Relaxed point defects in LaTa7O19 (P-6c2)

Each is one defect in a periodic cell, named by the atoms that it adds and removes. Nearby atoms may have rearranged, and its site needn't be the most stable one. Unless it was free, the lattice is the bulk crystal's, which may come from another functional.

O in place of one Ta atom (La6O115Ta41, charge -1), loosely relaxed in r2SCAN:
162
Lattice="9.3643 5.4065 0 0 10.813 0 0 0 20.0286" pbc="T T T"
Ta 3.087 9.032 0.001
La 9.29 5.462 0.133
Ta 9.324 8.938 0.079
O 8.647 7.519 0.984
O 5.244 4.827 1.119
O 2.432 7.517 1.133
O 4.721 9.158 1.123
O 8.409 10.348 1.149
O 2.22 10.388 1.102
O 5.601 12.857 1.143
O 7.829 14.507 1.125
O 1.614 3.816 1.152
O 3.156 5.465 2.602
O 0.158 10.56 2.601
O 6.217 10.663 2.597
O 1.791 1.854 3.012
O 3.98 3.204 3.045
O 7.072 5.588 2.963
Ta 2.103 3.759 3.092
Ta 5.242 5.207 3.106
O 0.809 5.579 3.141
Ta 2.095 7.18 3.096
O 4.934 7.218 3.114
O 0.523 8.141 3.112
Ta 4.971 9.096 3.121
Ta 8.214 10.613 3.131
Ta 2.016 10.827 3.094
O 3.985 11.213 3.097
Ta 5.455 12.548 3.136
O 7.609 12.519 3.068
Ta 8.17 14.61 3.122
O 7.172 8.825 3.176
O 3.006 8.975 3.301
O 6.228 14.333 3.52
O 8.437 7.685 3.62
O 0.014 3.545 3.657
O 8.355 7.124 4.752
O 2.183 4.032 5.005
O 4.854 5.23 5.027
O 2.473 6.964 4.979
O 5.185 9.457 5.002
O 1.689 10.63 4.981
O 7.918 10.707 5.045
O 8.359 14.839 5.033
O 5.527 12.345 5.06
O 9.352 9.024 6.536
O 3.121 9.002 6.617
O 6.227 3.607 6.691
O 7.045 6.023 6.834
O 1.399 1.792 6.893
Ta 1.961 3.791 6.858
Ta 5.236 5.39 6.852
Ta 2.317 7.186 6.853
O 0.839 8.59 6.939
Ta 5.103 9.252 6.88
Ta 1.941 10.594 6.865
Ta 8.232 10.666 6.893
Ta 5.246 12.658 6.905
Ta 8.253 14.483 6.884
O 3.741 2.985 6.996
O 0.846 5.805 6.953
O 4.68 7.276 6.967
Ta 8.562 7.288 7.03
O 7.044 8.661 6.966
O 3.865 11.194 6.973
O 7.964 12.606 7.004
O 3.192 5.383 7.332
O 9.318 5.396 7.339
O 6.231 10.887 7.377
O 1.584 3.812 8.861
O 5.294 4.938 8.851
O 2.524 7.504 8.852
O 8.674 7.521 8.872
O 4.727 9.257 8.876
O 2.102 10.291 8.868
O 8.379 10.294 8.883
O 5.615 12.93 8.882
O 7.863 14.664 8.868
Ta 6.243 3.627 10.002
La 3.15 5.415 9.979
Ta 3.122 9.003 10.007
La 0.013 10.796 10.047
La 6.241 10.828 10.019
Ta 0.037 3.694 10.091
O 0.593 2.119 11.129
O 4.632 3.841 11.132
O 1.003 4.952 11.142
O 3.737 7.506 11.144
O 7.244 4.892 11.156
O 1.516 9.23 11.158
O 7.737 9.255 11.172
O 4.122 10.301 11.162
O 6.876 12.92 11.155
O 3.125 5.41 12.632
O 9.36 5.425 12.653
O 6.25 10.833 12.685
O 4.534 12.643 13.045
O 2.293 3.209 13.089
Ta 4.253 3.767 13.139
O 5.456 5.83 13.095
O 1.642 7.236 13.126
O 7.82 7.186 13.09
O 5.489 8.467 13.057
Ta 7.308 9.092 13.141
Ta 4.216 10.742 13.12
O 2.293 11.263 13.078
O 8.7 11.395 13.073
Ta 7.226 12.619 13.115
O 8.616 14.025 13.087
Ta 0.813 1.842 13.164
Ta 7.357 5.215 13.155
Ta 1.168 5.252 13.212
Ta 3.958 7.208 13.154
Ta 1.183 9.205 13.163
O 9.327 9.056 13.344
O 6.244 14.379 13.349
O 3.164 9.042 13.372
O 0.637 1.583 15.012
O 4.162 4.062 15.006
O 1.462 5.198 15.044
O 7.672 5.188 15.027
O 3.79 6.972 15.026
O 1.035 9.479 15.03
O 7.285 9.464 15.003
O 4.562 10.59 14.99
O 6.892 12.389 14.981
O 0.041 3.617 16.649
O 6.218 3.624 16.652
O 3.112 8.975 16.656
Ta 0.881 1.795 16.939
O 2.401 3.047 16.92
Ta 4.215 3.691 16.899
Ta 7.377 5.244 16.926
Ta 4.051 7.204 16.921
O 5.476 8.587 16.929
Ta 1.114 9.159 16.928
Ta 7.418 9.156 16.901
Ta 4.248 10.605 16.875
O 2.345 11.234 16.934
O 8.552 11.284 16.924
O 4.715 12.576 16.91
Ta 7.059 12.63 16.87
O 8.549 13.989 16.941
Ta 1.075 5.316 16.973
O 5.536 5.948 16.987
O 1.463 7.228 16.986
O 7.83 7.217 16.965
O 3.134 5.405 17.321
O 6.242 10.801 17.349
O 9.359 5.409 17.389
O 0.696 2.109 18.86
O 4.612 3.797 18.851
O 1.05 4.908 18.855
O 7.23 4.854 18.894
O 3.716 7.496 18.869
O 1.483 9.244 18.895
O 7.777 9.271 18.856
O 4.123 10.268 18.863
O 6.825 12.87 18.858
La 3.134 5.408 20.022
La 6.24 10.76 20.018
Ta 6.234 14.363 20.023

O in place of one Ta atom (La6O115Ta41, charge -3), loosely relaxed in r2SCAN:
162
Lattice="9.3643 5.4065 0 0 10.813 0 0 0 20.0286" pbc="T T T"
O 0.229 3.364 0.725
O 5.242 4.88 1.145
O 2.515 7.529 1.141
O 4.719 9.248 1.148
O 2.13 10.296 1.135
O 1.569 3.704 1.212
O 9.215 7.475 1.231
O 8.274 10.905 1.203
O 5.647 12.92 1.184
O 7.839 14.647 1.16
O 3.071 5.375 2.61
O 9.359 5.49 2.622
O 6.229 10.805 2.79
O 6.916 8.349 2.891
Ta 8.336 10.89 3.017
O 3.83 11.369 3.029
O 3.889 3.211 3.11
Ta 5.073 5.197 3.099
O 7.03 5.799 3.079
O 4.594 7.164 3.072
Ta 2.318 7.267 3.108
O 0.817 8.67 3.073
Ta 5.15 9.116 3.085
Ta 1.983 10.672 3.108
Ta 5.325 12.614 3.117
Ta 8.209 14.67 3.133
Ta 1.941 3.747 3.232
O 0.845 5.966 3.168
Ta 8.478 7.253 3.175
O 7.877 12.748 3.248
O 1.582 1.835 3.283
O 9.283 9.085 3.301
O 6.221 3.596 3.391
O 3.161 9.063 3.372
O 4.785 5.193 5.013
O 2.503 7.008 5.015
O 8.682 7.027 5.021
O 5.228 9.407 4.988
O 1.68 10.575 5.009
O 7.919 10.594 5.018
O 5.555 12.391 5.014
O 8.332 14.962 5.03
O 2.04 4.131 5.068
O 6.227 3.617 6.646
O -0.001 3.598 6.68
O 3.112 9.007 6.66
Ta 8.238 10.678 6.832
O 1.588 1.79 6.942
Ta 5.115 5.281 6.882
O 0.757 5.9 6.949
Ta 2.228 7.208 6.876
O 4.69 7.214 6.947
Ta 8.463 7.237 6.939
O 0.758 8.557 6.939
Ta 5.097 9.169 6.868
Ta 1.994 10.659 6.876
O 3.902 11.252 6.924
Ta 5.371 12.625 6.88
O 7.79 12.635 6.933
Ta 8.221 14.57 6.884
O 3.876 3.121 6.953
Ta 1.986 3.723 6.953
O 7.005 5.881 6.953
O 6.989 8.54 6.952
O 3.111 5.406 7.372
O 9.355 5.417 7.367
O 6.236 10.814 7.355
O 1.615 3.816 8.879
O 5.235 4.891 8.864
O 2.498 7.506 8.86
O 8.733 7.505 8.869
O 4.734 9.227 8.858
O 2.126 10.307 8.862
O 8.362 10.289 8.868
O 5.622 12.912 8.863
O 7.844 14.652 8.863
La 0.008 0.021 10.017
Ta 6.234 3.604 10.007
La 3.098 5.407 10.02
Ta 3.121 9.009 9.994
La 6.261 10.796 9.999
Ta 9.33 9.04 10.081
O 0.604 2.087 11.132
O 4.616 3.815 11.132
O 0.99 4.906 11.134
O 7.234 4.895 11.132
O 3.735 7.502 11.127
O 1.502 9.218 11.122
O 7.72 9.218 11.142
O 4.117 10.294 11.124
O 6.86 12.904 11.128
O 3.133 5.39 12.644
O 6.241 10.823 12.64
O 9.345 16.199 12.634
O 5.486 5.922 13.045
O 4.629 12.597 13.049
O 8.616 13.9 13.036
O 2.327 3.146 13.092
Ta 4.23 3.696 13.124
Ta 7.336 5.289 13.119
O 1.569 7.19 13.05
Ta 3.989 7.217 13.121
O 7.798 7.213 13.094
O 5.448 8.576 13.059
Ta 1.124 9.124 13.109
Ta 4.233 10.644 13.115
O 8.585 11.244 13.102
O 2.338 11.26 13.05
Ta 7.142 12.611 13.12
Ta 0.837 1.777 13.191
Ta 1.151 5.222 13.218
Ta 7.367 9.184 13.23
O 3.113 9.005 13.341
O 9.362 9.001 13.32
O 6.242 14.414 13.312
O 0.632 1.551 15.003
O 4.183 4.054 14.98
O 7.677 5.144 14.974
O 1.426 5.169 15.026
O 3.768 6.971 14.984
O 1.024 9.42 14.977
O 7.276 9.426 15.04
O 4.582 10.574 14.974
O 6.882 12.384 14.983
O 3.101 9.005 16.638
O 6.264 14.409 16.627
O 0.002 3.547 16.775
O 2.464 11.354 16.802
O 2.398 3.203 16.94
Ta 4.29 3.796 16.887
Ta 7.397 5.228 16.872
O 5.455 5.815 16.912
O 1.518 7.175 16.872
Ta 4.003 7.215 16.875
O 5.447 8.515 16.88
Ta 1.094 9.047 16.857
Ta 4.25 10.65 16.861
O 4.741 12.625 16.922
Ta 7.057 12.575 16.886
O 8.569 13.892 16.933
Ta 0.986 1.803 17.009
O 7.738 7.131 16.963
O 8.536 11.235 16.978
Ta 1.073 5.21 17.061
Ta 7.385 9.074 17.088
O 3.146 5.428 17.331
O 0.026 10.745 17.26
O 6.218 10.793 17.347
O 0.928 1.762 18.827
O 1.516 9.213 18.839
O 4.1 10.286 18.847
O 4.639 3.829 18.878
O 7.247 4.861 18.859
O 1.081 5.158 18.886
O 3.727 7.503 18.865
O 7.43 9.069 18.912
O 6.834 12.917 18.871
La 0.039 10.828 19.932
La 3.019 5.38 19.986
Ta 3.128 9.027 19.986
La 6.358 10.758 20.015
Ta 6.252 14.407 20.018

O in place of one Ta atom (La6O115Ta41, charge -5), loosely relaxed in r2SCAN:
162
Lattice="9.3643 5.4065 0 0 10.813 0 0 0 20.0286" pbc="T T T"
Ta 6.249 3.626 0.027
La 9.358 5.539 0.01
O 2.505 7.518 1.146
O 4.682 9.255 1.146
O 1.935 3.7 1.158
O 5.276 4.908 1.175
O 8.477 7.243 1.223
O 2.091 10.279 1.184
O 8.29 10.627 1.161
O 5.633 12.952 1.171
O 7.859 14.641 1.187
O 3.148 5.428 2.668
O 6.182 10.832 2.682
O 9.355 16.169 2.791
Ta 1.956 3.774 2.974
Ta 8.35 7.224 3.035
Ta 8.234 10.593 2.975
O 1.673 1.802 3.106
O 0.845 5.76 3.071
Ta 2.286 7.188 3.124
O 4.607 7.251 3.106
O 0.696 8.34 3.067
O 6.963 8.663 3.08
Ta 5.022 9.226 3.131
Ta 2.003 10.759 3.135
O 3.925 11.264 3.108
Ta 5.409 12.669 3.146
Ta 8.289 14.456 3.136
O 3.956 3.195 3.155
Ta 5.102 5.247 3.153
O 6.876 5.991 3.215
O 7.729 12.576 3.167
O 9.347 8.954 3.283
O 6.285 3.643 3.407
O 3.043 9.036 3.377
O 2.105 4.044 5.033
O 2.464 6.997 5.035
O 8.732 6.968 5.036
O 5.154 9.476 5.038
O 1.701 10.573 5.038
O 7.932 10.601 5.034
O 5.572 12.395 5.048
O 8.348 14.837 5.033
O 4.784 5.203 5.055
O 0.001 3.604 6.708
O 6.237 3.615 6.67
O 3.114 9.007 6.711
Ta 1.996 3.778 6.84
Ta 8.523 7.207 6.848
Ta 8.22 10.655 6.841
O 1.574 1.809 6.945
Ta 5.124 5.266 6.912
O 0.765 5.864 6.939
Ta 2.201 7.221 6.897
O 7.018 8.55 6.932
Ta 5.123 9.135 6.901
Ta 2.026 10.703 6.894
Ta 5.383 12.634 6.911
Ta 8.22 14.575 6.896
O 3.908 3.161 6.993
O 7.037 5.841 6.969
O 4.742 7.207 6.977
O 0.728 8.506 6.975
O 3.892 11.306 6.977
O 7.766 12.624 6.982
O 3.114 5.43 7.384
O 0.017 10.806 7.38
O 6.226 10.804 7.389
O 1.619 3.827 8.894
O 5.245 4.905 8.9
O 2.487 7.506 8.886
O 8.751 7.496 8.892
O 4.736 9.226 8.887
O 2.124 10.315 8.885
O 8.364 10.307 8.894
O 5.628 12.918 8.902
O 7.853 14.649 8.896
Ta 0.002 3.611 10.022
Ta 6.246 3.615 10.027
La 3.074 5.387 10.019
La 9.363 5.457 10.027
Ta 3.111 9.016 10.014
La 6.281 10.793 10.023
O 3.725 7.506 11.145
O 1.502 9.243 11.149
O 4.111 10.304 11.141
O 0.619 2.097 11.174
O 4.619 3.826 11.156
O 0.997 4.899 11.155
O 7.24 4.909 11.161
O 7.74 9.226 11.151
O 6.866 12.918 11.154
O 6.236 10.831 12.644
O 3.129 5.411 12.656
O 9.359 5.411 12.674
O 5.463 8.556 13.042
O 2.335 3.152 13.11
Ta 4.227 3.727 13.138
O 5.491 5.908 13.079
O 1.543 7.222 13.057
Ta 4.006 7.222 13.13
O 7.813 7.208 13.125
Ta 1.13 9.149 13.147
Ta 4.228 10.671 13.13
O 2.339 11.281 13.097
O 8.587 11.294 13.096
O 4.64 12.617 13.063
Ta 7.129 12.622 13.14
O 8.588 13.964 13.068
Ta 0.834 1.809 13.211
Ta 1.135 5.258 13.201
Ta 7.361 5.263 13.156
Ta 7.366 9.173 13.191
O 6.233 3.612 13.345
O 9.359 9.026 13.348
O 3.121 9.017 13.358
O 4.171 4.071 14.999
O 1.439 5.204 15.006
O 7.696 5.16 15.011
O 3.764 6.994 14.989
O 1.006 9.452 15.004
O 7.243 9.484 14.993
O 4.601 10.582 14.973
O 6.873 12.413 14.998
O 0.678 1.617 15.057
O 6.269 3.644 16.634
O 3.07 9.032 16.644
O 9.342 8.991 16.687
O 2.478 11.389 16.67
Ta 4.305 3.848 16.906
Ta 7.388 5.298 16.913
O 5.43 5.833 16.944
O 1.505 7.207 16.855
O 7.657 7.184 16.902
Ta 3.973 7.257 16.89
O 5.412 8.568 16.859
Ta 1.062 9.076 16.903
Ta 4.221 10.668 16.862
Ta 7.027 12.616 16.911
O 4.74 12.671 16.936
Ta 1.01 1.85 17.017
O 2.373 3.259 16.984
Ta 1.053 5.236 17.042
Ta 7.368 9.14 17.028
O 8.505 11.262 16.956
O 8.565 13.93 16.958
O 0.036 0.027 17.332
O 3.131 5.458 17.325
O 6.19 10.835 17.339
O 7.405 9.118 18.849
O 4.055 10.308 18.842
O 1.672 1.49 18.93
O 0.387 2.252 18.875
O 4.662 3.863 18.883
O 7.255 4.889 18.873
O 1.043 5.23 18.859
O 3.714 7.542 18.857
O 1.483 9.208 18.855
O 6.842 12.937 18.886
La 3.01 5.357 20.016
Ta 3.087 9.029 20.012
La 6.32 10.761 20.021

O in place of one Ta atom (La6O115Ta41, charge -2, atomic moments summing to 0.9 μB), loosely relaxed in r2SCAN:
162
Lattice="9.3643 5.4065 0 0 10.813 0 0 0 20.0286" pbc="T T T"
La 3.11 5.411 0.008
Ta 3.088 9.033 0.021
Ta 9.307 8.931 0.082
La 9.303 5.46 0.159
O 8.634 7.514 0.984
O 1.599 3.788 1.137
O 5.26 4.895 1.108
O 2.398 7.518 1.104
O 4.726 9.159 1.101
O 8.39 10.329 1.135
O 2.244 10.413 1.082
O 5.541 12.93 1.103
O 7.818 14.514 1.122
O 6.173 10.827 2.458
O 3.12 5.465 2.585
O 0.197 10.495 2.591
O 1.822 1.828 3.007
O 3.959 3.225 3.028
O 7.109 5.601 2.986
Ta 2.074 3.757 3.088
Ta 5.272 5.289 3.091
O 0.763 5.507 3.142
Ta 2.085 7.169 3.097
O 4.907 7.229 3.086
O 0.494 8.089 3.12
Ta 5.093 9.156 3.091
Ta 8.112 10.513 3.12
Ta 2.057 10.788 3.106
O 3.999 11.189 3.141
O 7.58 12.515 3.098
Ta 5.442 12.599 3.114
Ta 8.169 14.576 3.125
O 7.012 8.848 3.167
O 2.988 8.941 3.274
O 6.222 14.363 3.513
O 8.73 7.506 3.694
O 9.362 8.847 3.686
O 8.718 6.969 4.854
O 2.187 4.016 5.017
O 4.849 5.242 5.018
O 2.453 6.949 4.989
O 5.144 9.485 5.013
O 1.7 10.619 5.001
O 7.904 10.681 5.049
O 8.366 14.824 5.037
O 5.513 12.359 5.053
O 0.001 3.619 6.569
O 3.114 9.001 6.647
O 6.232 3.611 6.69
Ta 5.227 5.382 6.839
O 7.046 6.011 6.839
O 1.432 1.793 6.936
Ta 1.98 3.781 6.86
Ta 2.306 7.186 6.853
O 7.051 8.637 6.94
Ta 5.1 9.245 6.866
Ta 1.949 10.609 6.876
Ta 8.236 10.665 6.886
Ta 5.269 12.649 6.892
Ta 8.255 14.491 6.883
O 3.771 2.999 6.999
O 0.836 5.818 6.963
O 4.684 7.272 6.959
Ta 8.562 7.285 7.025
O 0.829 8.58 6.954
O 3.871 11.201 6.987
O 7.937 12.606 7.001
O 3.19 5.386 7.339
O 9.324 5.398 7.352
O 6.234 10.872 7.376
O 1.592 3.82 8.874
O 5.294 4.938 8.854
O 2.521 7.497 8.866
O 8.686 7.52 8.88
O 4.733 9.248 8.886
O 2.103 10.289 8.884
O 8.372 10.289 8.885
O 5.624 12.927 8.887
O 7.867 14.66 8.877
Ta 6.239 3.628 9.994
La 3.151 5.413 9.978
Ta 3.129 8.997 10.003
La 0.014 10.797 10.048
La 6.238 10.824 10.009
Ta 0.036 3.69 10.082
O 0.596 2.121 11.135
O 4.63 3.839 11.135
O 0.999 4.952 11.146
O 7.242 4.892 11.158
O 3.739 7.503 11.151
O 1.519 9.228 11.165
O 7.735 9.253 11.174
O 4.125 10.302 11.168
O 6.873 12.917 11.16
O 3.12 5.411 12.631
O 9.363 5.425 12.653
O 6.25 10.83 12.686
O 4.534 12.649 13.043
O 2.291 3.214 13.092
Ta 4.256 3.778 13.142
O 5.446 5.814 13.1
O 1.646 7.237 13.13
O 7.821 7.179 13.085
O 5.49 8.451 13.057
Ta 7.3 9.08 13.137
Ta 4.212 10.751 13.122
O 2.291 11.267 13.077
O 8.704 11.408 13.071
Ta 7.224 12.617 13.113
O 8.61 14.035 13.085
Ta 0.811 1.846 13.163
Ta 7.362 5.204 13.156
Ta 1.164 5.25 13.212
Ta 3.951 7.205 13.16
Ta 1.186 9.207 13.165
O 9.321 9.058 13.345
O 3.167 9.045 13.375
O 6.242 14.376 13.354
O 0.631 1.586 15.008
O 4.154 4.064 15.008
O 1.457 5.202 15.042
O 7.672 5.191 15.025
O 3.787 6.972 15.03
O 1.034 9.48 15.03
O 7.28 9.471 14.994
O 4.559 10.598 14.988
O 6.885 12.398 14.98
O 0.037 3.626 16.643
O 6.206 3.64 16.651
O 3.107 8.975 16.651
Ta 0.861 1.799 16.94
O 2.387 3.053 16.925
Ta 4.199 3.69 16.902
Ta 7.376 5.255 16.93
Ta 4.058 7.212 16.928
O 7.843 7.229 16.949
O 5.474 8.606 16.922
Ta 1.112 9.165 16.935
Ta 7.417 9.178 16.898
Ta 4.237 10.608 16.878
O 2.336 11.238 16.924
O 8.538 11.281 16.922
O 4.704 12.585 16.916
Ta 7.051 12.647 16.869
O 8.541 13.998 16.934
Ta 1.071 5.323 16.975
O 5.546 5.976 16.988
O 1.441 7.232 16.992
O 3.129 5.414 17.312
O 6.234 10.818 17.338
O 9.356 5.412 17.38
O 4.601 3.827 18.846
O 7.759 9.272 18.846
O 4.12 10.273 18.85
O 6.824 12.901 18.849
O 0.682 2.103 18.855
O 1.037 4.913 18.851
O 7.239 4.884 18.888
O 3.719 7.494 18.863
O 1.483 9.253 18.889
La 6.228 10.806 20.002
Ta 6.221 14.399 20.024

O in place of one Ta atom (La6O115Ta41, charge -4, atomic moments summing to 0.8 μB), loosely relaxed in r2SCAN:
162
Lattice="9.3643 5.4065 0 0 10.813 0 0 0 20.0286" pbc="T T T"
Ta 6.2 3.614 0.029
La 2.998 5.363 0
Ta 3.109 9.012 0.004
La 9.308 5.377 0.125
O 2.5 7.515 1.144
O 4.699 9.244 1.145
O 8.307 10.633 1.146
O 1.947 3.671 1.151
O 5.259 4.896 1.173
O 8.514 7.191 1.213
O 2.105 10.282 1.192
O 5.618 12.935 1.169
O 7.834 14.602 1.199
O 3.145 5.418 2.663
O 6.191 10.814 2.676
O 9.362 16.137 2.779
Ta 1.96 3.76 2.972
Ta 8.341 7.204 3.03
Ta 8.244 10.575 2.961
O 1.689 1.79 3.146
O 0.848 5.739 3.078
Ta 2.287 7.174 3.14
O 4.604 7.235 3.116
O 0.691 8.314 3.075
O 6.964 8.636 3.062
Ta 5.026 9.211 3.14
O 3.937 11.243 3.124
O 3.964 3.193 3.159
Ta 5.092 5.224 3.167
O 6.881 5.959 3.204
Ta 2.011 10.752 3.156
Ta 5.418 12.648 3.157
O 7.72 12.559 3.18
Ta 8.284 14.435 3.162
O 9.349 8.932 3.261
O 3.047 9.024 3.373
O 6.281 14.438 3.415
O 2.107 4.045 5.028
O 2.467 6.99 5.042
O 8.73 6.96 5.025
O 5.163 9.466 5.039
O 1.694 10.548 5.045
O 7.933 10.586 5.02
O 8.35 14.836 5.04
O 4.782 5.2 5.061
O 5.572 12.381 5.054
O 0.005 3.602 6.709
O 6.239 3.613 6.671
O 3.118 9.001 6.715
Ta 2 3.784 6.832
Ta 8.536 7.203 6.841
Ta 8.214 10.648 6.823
O 1.564 1.806 6.934
Ta 5.135 5.271 6.92
O 0.769 5.851 6.936
Ta 2.198 7.218 6.908
O 7.03 8.559 6.928
Ta 5.128 9.13 6.907
Ta 2.034 10.703 6.902
Ta 5.379 12.636 6.917
Ta 8.222 14.564 6.906
O 3.905 3.154 6.995
O 7.044 5.843 6.973
O 4.759 7.206 6.986
O 0.723 8.49 6.987
O 3.89 11.307 6.983
O 7.767 12.617 6.975
O 3.12 5.43 7.386
O 0.02 10.799 7.385
O 6.227 10.802 7.389
O 1.624 3.83 8.894
O 5.249 4.902 8.902
O 2.49 7.504 8.891
O 8.75 7.502 8.894
O 4.738 9.225 8.89
O 2.126 10.313 8.885
O 8.367 10.326 8.893
O 5.63 12.917 8.906
O 7.854 14.64 8.9
Ta 6.245 3.614 10.032
La 3.086 5.391 10.021
La 9.355 5.44 10.007
Ta 3.117 9.016 10.018
Ta 9.358 9.047 9.981
La 6.267 10.802 10.021
O 1.504 9.244 11.15
O 4.112 10.306 11.148
O 0.63 2.098 11.156
O 4.62 3.825 11.161
O 1 4.893 11.156
O 7.234 4.91 11.162
O 3.731 7.513 11.153
O 7.751 9.244 11.153
O 6.869 12.922 11.163
O 6.245 10.841 12.649
O 3.134 5.411 12.658
O 9.355 5.419 12.653
Ta 0.853 1.828 13.099
O 2.349 3.137 13.084
Ta 4.237 3.724 13.134
O 5.496 5.928 13.087
O 1.564 7.238 13.059
Ta 3.998 7.224 13.138
O 7.811 7.215 13.094
O 5.454 8.579 13.054
Ta 1.141 9.176 13.141
Ta 4.246 10.666 13.136
O 2.328 11.269 13.064
O 8.605 11.324 13.096
O 4.633 12.616 13.069
Ta 7.144 12.634 13.145
O 8.597 13.982 13.085
Ta 1.135 5.279 13.189
Ta 7.36 5.272 13.155
Ta 7.367 9.168 13.177
O 6.235 3.62 13.341
O 0.006 3.622 13.353
O 3.125 9.025 13.375
O 0.649 1.589 15.006
O 4.17 4.077 14.999
O 1.464 5.216 14.994
O 7.683 5.175 15.02
O 3.775 6.991 15.004
O 1.016 9.492 15.007
O 7.255 9.522 14.977
O 4.557 10.608 14.995
O 6.859 12.434 15.003
O 9.346 9.068 16.626
O 6.224 3.636 16.65
O 3.119 9.021 16.653
Ta 0.867 1.861 16.849
O 2.351 11.295 16.792
O 2.335 3.19 16.927
Ta 4.238 3.793 16.896
Ta 7.4 5.249 16.928
Ta 4.03 7.239 16.896
O 7.832 7.19 16.877
O 1.477 7.269 16.885
O 5.474 8.532 16.854
Ta 1.126 9.172 16.904
Ta 4.2 10.696 16.889
Ta 7.063 12.644 16.91
O 4.639 12.656 16.94
Ta 1.058 5.313 17.013
O 5.5 5.889 16.975
Ta 7.369 9.142 16.994
O 8.537 11.359 16.951
O 8.549 14.054 16.958
O 3.137 5.452 17.305
O 6.191 10.856 17.3
O 0.029 0.056 17.42
O 1.056 5.138 18.827
O 7.466 9.168 18.814
O 4.085 10.302 18.849
O 0.285 2.236 18.866
O 4.624 3.85 18.877
O 7.237 4.876 18.903
O 3.721 7.538 18.855
O 1.508 9.25 18.878
O 6.817 12.932 18.872
O 1.526 1.742 19.011
La 6.33 10.763 20.02

La in place of one O atom (La7O113Ta42, charge +1), loosely relaxed in r2SCAN:
162
Lattice="9.3643 5.4065 0 0 10.813 0 0 0 20.0286" pbc="T T T"
O 1.634 3.801 1.105
O 5.269 4.898 1.136
O 2.448 7.52 1.144
O 8.72 7.491 1.1
O 4.743 9.175 1.14
O 2.163 10.342 1.147
O 8.377 10.338 1.093
O 5.61 12.928 1.139
O 7.848 14.616 1.137
O 3.19 5.569 2.626
O 0.104 10.67 2.628
O 6.07 10.781 2.623
Ta 2.18 3.843 2.992
Ta 8.473 7.007 2.993
Ta 8.075 10.773 2.991
O 1.281 1.992 3.118
O 4.018 3.291 3.063
Ta 5.132 5.205 3.14
O 0.753 5.502 3.119
O 7.085 5.695 3.06
Ta 2.102 7.233 3.112
O 5.083 7.188 3.056
O 0.54 8.208 3.056
O 7.368 8.724 3.118
Ta 5.139 9.028 3.113
Ta 2.085 10.803 3.111
O 3.745 11.606 3.061
O 7.616 12.641 3.061
Ta 5.42 12.655 3.138
Ta 8.18 14.576 3.138
O 3.112 9.01 3.264
O 6.243 3.606 3.461
La 9.363 9.008 4.702
O 2.319 4.01 5.016
O 4.86 5.25 5.021
O 8.551 6.795 5.017
O 2.455 7 4.951
O 5.197 9.441 4.954
O 1.714 10.588 4.95
O 7.863 10.824 5.02
O 5.523 12.389 5.019
O 8.36 14.797 5.018
O 6.238 3.603 6.639
O 3.124 9.007 6.587
O 1.56 1.79 6.832
O 0.788 5.864 6.838
O 7.014 8.553 6.842
Ta 5.127 5.263 6.925
Ta 2.249 7.226 6.879
O 4.707 7.216 6.944
O 0.774 8.535 6.945
Ta 5.108 9.152 6.884
Ta 2.012 10.661 6.879
O 3.892 11.266 6.941
Ta 5.376 12.62 6.921
Ta 8.228 14.568 6.922
O 3.916 3.112 7.038
O 0.004 3.603 6.997
Ta 2.063 3.734 6.955
O 7.001 5.839 7.027
Ta 8.45 7.161 6.956
Ta 8.229 10.74 6.956
O 7.81 12.652 7.031
O 3.13 5.427 7.371
O 0.016 10.793 7.381
O 6.223 10.807 7.383
O 2.506 7.511 8.845
O 4.729 9.221 8.848
O 2.138 10.298 8.846
O 1.683 3.788 8.948
O 5.24 4.887 8.898
O 8.685 7.464 8.948
O 8.372 10.38 8.949
O 5.642 12.908 8.894
O 7.851 14.651 8.898
Ta 0.001 3.605 10.005
Ta 6.243 3.604 10.037
La 3.127 5.405 10.049
Ta 3.121 9.011 10.008
La 6.244 10.818 10.048
La 9.362 16.217 10.049
O 0.619 2.112 11.173
O 4.632 3.822 11.178
O 0.985 4.885 11.173
O 7.24 4.885 11.178
O 3.731 7.513 11.155
O 1.515 9.227 11.153
O 7.76 9.219 11.171
O 4.114 10.288 11.153
O 6.854 12.914 11.179
O 0.002 0.001 12.663
O 3.121 5.409 12.663
O 6.242 10.812 12.663
Ta 0.885 1.814 13.13
O 2.353 3.144 13.099
Ta 1.106 5.261 13.131
O 5.473 5.884 13.092
O 1.544 7.207 13.08
Ta 3.999 7.216 13.136
O 7.784 7.202 13.095
O 5.468 8.55 13.082
Ta 1.125 9.138 13.135
Ta 7.371 9.131 13.13
Ta 4.236 10.664 13.136
O 2.357 11.291 13.078
O 8.595 11.295 13.094
O 4.668 12.611 13.095
O 8.592 13.958 13.095
Ta 4.249 3.734 13.15
Ta 7.358 5.257 13.151
Ta 7.118 12.622 13.151
O 0 3.606 13.393
O 6.243 3.606 13.397
O 3.121 9.013 13.377
O 0.638 1.557 15.016
O 4.156 4.076 15.028
O 1.454 5.187 15.017
O 7.699 5.178 15.028
O 3.762 6.977 15.018
O 1.037 9.468 15.017
O 7.271 9.477 15.016
O 4.563 10.589 15.017
O 6.874 12.372 15.029
O 0 3.607 16.664
O 6.242 3.607 16.668
O 3.12 9.013 16.668
Ta 0.874 1.804 16.876
O 2.341 3.147 16.944
Ta 4.244 3.722 16.895
Ta 1.122 5.258 16.875
Ta 7.349 5.269 16.894
Ta 3.996 7.218 16.885
O 7.792 7.213 16.948
O 5.463 8.561 16.948
Ta 1.127 9.142 16.884
Ta 7.366 9.147 16.876
Ta 4.236 10.661 16.884
O 2.349 11.283 16.949
Ta 7.131 12.625 16.897
O 5.479 5.901 16.956
O 1.552 7.206 16.952
O 8.597 11.282 16.951
O 4.652 12.608 16.957
O 8.601 13.948 16.954
O 3.125 5.41 17.379
O 9.363 5.405 17.378
O 6.24 10.817 17.38
O 0.62 2.097 18.875
O 4.628 3.832 18.875
O 1 4.892 18.878
O 7.246 4.886 18.876
O 3.735 7.516 18.886
O 1.511 9.227 18.886
O 7.745 9.227 18.877
O 4.107 10.295 18.886
O 6.85 12.908 18.876
Ta 6.241 3.606 20.02
La 3.154 5.435 19.971
Ta 3.118 9.014 20.024
Ta 9.362 9.012 19.958
La 0.006 10.775 19.968
La 6.201 10.825 19.972
